Relaxed structures from a DFT study of InP (F-43m); under a constant hydrostatic pressure of 8 GPa, in shear on (111) along [11-2]

They can include metastable forms, forms that only their symmetry keeps from distorting, and reference structures, such as a clean host or a free molecule. Many lattices were held, and may come from another functional.

The crystal (InP), relaxed in r2SCAN with the lattice free, under a hydrostatic pressure of 8 GPa:
{"group": "F-43m", "cell": {"a": 5.722}, "sites": [["In", "4a", 0, 0, 0], ["P", "4d", 0.25, 0.25, 0.75]]}

The crystal (InP), relaxed in r2SCAN with its shear strain held at 1.4% and its other strains free, under a hydrostatic pressure of 8 GPa:
{"group": "Cm", "cell": {"a": 6.977, "b": 4.056, "c": 4.07, "beta": 125.57}, "sites": [["In", "2a", 0.4997, 0.5, 0.9994], ["P", "2a", 0.2503, 0.5, 0.2506]]}

The crystal (InP), relaxed in r2SCAN with its shear strain held at 3.5% and its other strains free, under a hydrostatic pressure of 8 GPa:
{"group": "Cm", "cell": {"a": 6.931, "b": 4.07, "c": 4.106, "beta": 126.05}, "sites": [["In", "2a", 0.499, 0.5, 0.9984], ["P", "2a", 0.251, 0.5, 0.2516]]}

The crystal (InP), relaxed in r2SCAN with its shear strain held at 7% and its other strains free, under a hydrostatic pressure of 8 GPa:
{"group": "Cm", "cell": {"a": 6.859, "b": 4.097, "c": 4.164, "beta": 126.93}, "sites": [["In", "2a", 0.4982, 0.5, 0.9971], ["P", "2a", 0.2518, 0.5, 0.2529]]}

The crystal (InP), relaxed in r2SCAN with its shear strain held at 10.5% and its other strains free, under a hydrostatic pressure of 8 GPa:
{"group": "Cm", "cell": {"a": 6.792, "b": 4.124, "c": 4.222, "beta": 127.9}, "sites": [["In", "2a", 0.4972, 0.5, 0.996], ["P", "2a", 0.2528, 0.5, 0.254]]}

The crystal (InP), relaxed in r2SCAN with its shear strain held at 14% and its other strains free, under a hydrostatic pressure of 8 GPa:
{"group": "Cm", "cell": {"a": 6.732, "b": 4.154, "c": 4.28, "beta": 128.96}, "sites": [["In", "2a", 0.4963, 0.5, 0.9952], ["P", "2a", 0.2537, 0.5, 0.2548]]}

The crystal (InP), relaxed in r2SCAN with its shear strain held at 17.5% and its other strains free, under a hydrostatic pressure of 8 GPa:
{"group": "Cm", "cell": {"a": 6.673, "b": 4.183, "c": 4.336, "beta": 130.03}, "sites": [["In", "2a", 0.4953, 0.5, 0.9942], ["P", "2a", 0.2547, 0.5, 0.2558]]}

The crystal (InP), relaxed in r2SCAN with its shear strain held at 21% and its other strains free, under a hydrostatic pressure of 8 GPa:
{"group": "Cm", "cell": {"a": 6.62, "b": 4.212, "c": 4.392, "beta": 131.14}, "sites": [["In", "2a", 0.4942, 0.5, 0.9933], ["P", "2a", 0.2558, 0.5, 0.2567]]}

The crystal (InP), relaxed in r2SCAN with its shear strain held at 24.5% and its other strains free, under a hydrostatic pressure of 8 GPa:
{"group": "Cm", "cell": {"a": 6.572, "b": 4.239, "c": 4.448, "beta": 132.29}, "sites": [["In", "2a", 0.4929, 0.5, 0.9923], ["P", "2a", 0.2571, 0.5, 0.2577]]}

The crystal (InP), relaxed in r2SCAN with its shear strain held at 31.5% and its other strains free, under a hydrostatic pressure of 8 GPa:
{"group": "Cm", "cell": {"a": 6.492, "b": 4.28, "c": 4.563, "beta": 134.6}, "sites": [["In", "2a", 0.4892, 0.5, 0.9891], ["P", "2a", 0.2608, 0.5, 0.2609]]}

The crystal (InP), relaxed in r2SCAN with its shear strain held at 35% and its other strains free, under a hydrostatic pressure of 8 GPa:
{"group": "Cm", "cell": {"a": 6.456, "b": 4.286, "c": 4.511, "beta": 134.24}, "sites": [["In", "2a", 0.0002, 0, 0.0143], ["P", "2a", 0.4998, 0, 0.7357]]}

The crystal (InP), relaxed in r2SCAN with its shear strain held at 28% and its other strains free, under a hydrostatic pressure of 8 GPa:
{"group": "Cm", "cell": {"a": 6.53, "b": 4.261, "c": 4.505, "beta": 133.44}, "sites": [["In", "2a", 0.4912, 0.5, 0.9909], ["P", "2a", 0.2588, 0.5, 0.2591]]}

The crystal (InP), relaxed in PBEsol with the lattice free, under a hydrostatic pressure of 8 GPa:
{"group": "F-43m", "cell": {"a": 5.693}, "sites": [["In", "4a", 0, 0, 0], ["P", "4d", 0.25, 0.25, 0.75]]}

The crystal (InP), relaxed in PBEsol with its shear strain held at 1.4% and its other strains free, under a hydrostatic pressure of 8 GPa:
{"group": "Cm", "cell": {"a": 6.941, "b": 4.036, "c": 4.049, "beta": 125.57}, "sites": [["In", "2a", 0.4997, 0.5, 0.9994], ["P", "2a", 0.2503, 0.5, 0.2506]]}

The crystal (InP), relaxed in PBEsol with its shear strain held at 3.5% and its other strains free, under a hydrostatic pressure of 8 GPa:
{"group": "Cm", "cell": {"a": 6.896, "b": 4.05, "c": 4.085, "beta": 126.04}, "sites": [["In", "2a", 0.499, 0.5, 0.9984], ["P", "2a", 0.251, 0.5, 0.2516]]}

The crystal (InP), relaxed in PBEsol with its shear strain held at 7% and its other strains free, under a hydrostatic pressure of 8 GPa:
{"group": "Cm", "cell": {"a": 6.824, "b": 4.076, "c": 4.143, "beta": 126.93}, "sites": [["In", "2a", 0.4981, 0.5, 0.9971], ["P", "2a", 0.2519, 0.5, 0.2529]]}

The crystal (InP), relaxed in PBEsol with its shear strain held at 10.5% and its other strains free, under a hydrostatic pressure of 8 GPa:
{"group": "Cm", "cell": {"a": 6.757, "b": 4.104, "c": 4.2, "beta": 127.9}, "sites": [["In", "2a", 0.4972, 0.5, 0.9959], ["P", "2a", 0.2528, 0.5, 0.2541]]}

The crystal (InP), relaxed in PBEsol with its shear strain held at 14% and its other strains free, under a hydrostatic pressure of 8 GPa:
{"group": "Cm", "cell": {"a": 6.695, "b": 4.133, "c": 4.257, "beta": 128.94}, "sites": [["In", "2a", 0.4962, 0.5, 0.995], ["P", "2a", 0.2538, 0.5, 0.255]]}

The crystal (InP), relaxed in PBEsol with its shear strain held at 17.5% and its other strains free, under a hydrostatic pressure of 8 GPa:
{"group": "Cm", "cell": {"a": 6.638, "b": 4.163, "c": 4.312, "beta": 130.04}, "sites": [["In", "2a", 0.4952, 0.5, 0.9942], ["P", "2a", 0.2548, 0.5, 0.2558]]}

The crystal (InP), relaxed in PBEsol with its shear strain held at 21% and its other strains free, under a hydrostatic pressure of 8 GPa:
{"group": "Cm", "cell": {"a": 6.584, "b": 4.192, "c": 4.367, "beta": 131.16}, "sites": [["In", "2a", 0.4941, 0.5, 0.9932], ["P", "2a", 0.2559, 0.5, 0.2568]]}

The crystal (InP), relaxed in PBEsol with its shear strain held at 28% and its other strains free, under a hydrostatic pressure of 8 GPa:
{"group": "Cm", "cell": {"a": 6.491, "b": 4.239, "c": 4.478, "beta": 133.46}, "sites": [["In", "2a", 0.4908, 0.5, 0.9904], ["P", "2a", 0.2592, 0.5, 0.2596]]}

The crystal (InP), relaxed in PBEsol with its shear strain held at 26.25% and its other strains free, under a hydrostatic pressure of 8 GPa:
{"group": "Cm", "cell": {"a": 6.512, "b": 4.231, "c": 4.45, "beta": 132.88}, "sites": [["In", "2a", 0.4919, 0.5, 0.9914], ["P", "2a", 0.2581, 0.5, 0.2586]]}

The crystal (InP), relaxed in PBEsol with its shear strain held at 24.5% and its other strains free, under a hydrostatic pressure of 8 GPa:
{"group": "Cm", "cell": {"a": 6.534, "b": 4.218, "c": 4.422, "beta": 132.31}, "sites": [["In", "2a", 0.4926, 0.5, 0.992], ["P", "2a", 0.2574, 0.5, 0.258]]}

The crystal (InP), relaxed in RPBE with the lattice free, under a hydrostatic pressure of 8 GPa:
{"group": "F-43m", "cell": {"a": 5.794}, "sites": [["In", "4a", 0, 0, 0], ["P", "4c", 0.25, 0.25, 0.25]]}

The crystal (InP), relaxed in RPBE with its shear strain held at 1.4% and its other strains free, under a hydrostatic pressure of 8 GPa:
{"group": "Cm", "cell": {"a": 7.064, "b": 4.107, "c": 4.121, "beta": 125.56}, "sites": [["In", "2a", 0.4997, 0.5, 0.9994], ["P", "2a", 0.2503, 0.5, 0.2506]]}

The crystal (InP), relaxed in RPBE with its shear strain held at 3.5% and its other strains free, under a hydrostatic pressure of 8 GPa:
{"group": "Cm", "cell": {"a": 7.018, "b": 4.121, "c": 4.157, "beta": 126.04}, "sites": [["In", "2a", 0.4991, 0.5, 0.9984], ["P", "2a", 0.2509, 0.5, 0.2516]]}

The crystal (InP), relaxed in RPBE with its shear strain held at 7% and its other strains free, under a hydrostatic pressure of 8 GPa:
{"group": "Cm", "cell": {"a": 6.946, "b": 4.147, "c": 4.217, "beta": 126.92}, "sites": [["In", "2a", 0.4982, 0.5, 0.9971], ["P", "2a", 0.2518, 0.5, 0.2529]]}

The crystal (InP), relaxed in RPBE with its shear strain held at 10.5% and its other strains free, under a hydrostatic pressure of 8 GPa:
{"group": "Cm", "cell": {"a": 6.877, "b": 4.175, "c": 4.276, "beta": 127.87}, "sites": [["In", "2a", 0.4973, 0.5, 0.996], ["P", "2a", 0.2527, 0.5, 0.254]]}

The crystal (InP), relaxed in RPBE with its shear strain held at 14% and its other strains free, under a hydrostatic pressure of 8 GPa:
{"group": "Cm", "cell": {"a": 6.818, "b": 4.204, "c": 4.334, "beta": 128.94}, "sites": [["In", "2a", 0.4964, 0.5, 0.9952], ["P", "2a", 0.2536, 0.5, 0.2548]]}

The crystal (InP), relaxed in RPBE with its shear strain held at 17.5% and its other strains free, under a hydrostatic pressure of 8 GPa:
{"group": "Cm", "cell": {"a": 6.759, "b": 4.232, "c": 4.392, "beta": 130.0}, "sites": [["In", "2a", 0.4953, 0.5, 0.9943], ["P", "2a", 0.2547, 0.5, 0.2557]]}

The crystal (InP), relaxed in RPBE with its shear strain held at 21% and its other strains free, under a hydrostatic pressure of 8 GPa:
{"group": "Cm", "cell": {"a": 6.706, "b": 4.262, "c": 4.449, "beta": 131.14}, "sites": [["In", "2a", 0.4943, 0.5, 0.9935], ["P", "2a", 0.2557, 0.5, 0.2565]]}

The crystal (InP), relaxed in RPBE with its shear strain held at 24.5% and its other strains free, under a hydrostatic pressure of 8 GPa:
{"group": "Cm", "cell": {"a": 6.657, "b": 4.288, "c": 4.506, "beta": 132.27}, "sites": [["In", "2a", 0.493, 0.5, 0.9924], ["P", "2a", 0.257, 0.5, 0.2576]]}

The crystal (InP), relaxed in RPBE with its shear strain held at 31.5% and its other strains free, under a hydrostatic pressure of 8 GPa:
{"group": "Cm", "cell": {"a": 6.578, "b": 4.329, "c": 4.623, "beta": 134.59}, "sites": [["In", "2a", 0.0109, 0, 0.011], ["P", "2a", 0.2391, 0, 0.739]]}

The crystal (InP), relaxed in RPBE with its shear strain held at 35% and its other strains free, under a hydrostatic pressure of 8 GPa:
{"group": "Cm", "cell": {"a": 6.539, "b": 4.336, "c": 4.57, "beta": 134.24}, "sites": [["In", "2a", 0.0002, 0, 0.0142], ["P", "2a", 0.4998, 0, 0.7358]]}

The crystal (InP), relaxed in RPBE with its shear strain held at 28% and its other strains free, under a hydrostatic pressure of 8 GPa:
{"group": "Cm", "cell": {"a": 6.615, "b": 4.311, "c": 4.564, "beta": 133.44}, "sites": [["In", "2a", 0.4913, 0.5, 0.9909], ["P", "2a", 0.2587, 0.5, 0.2591]]}
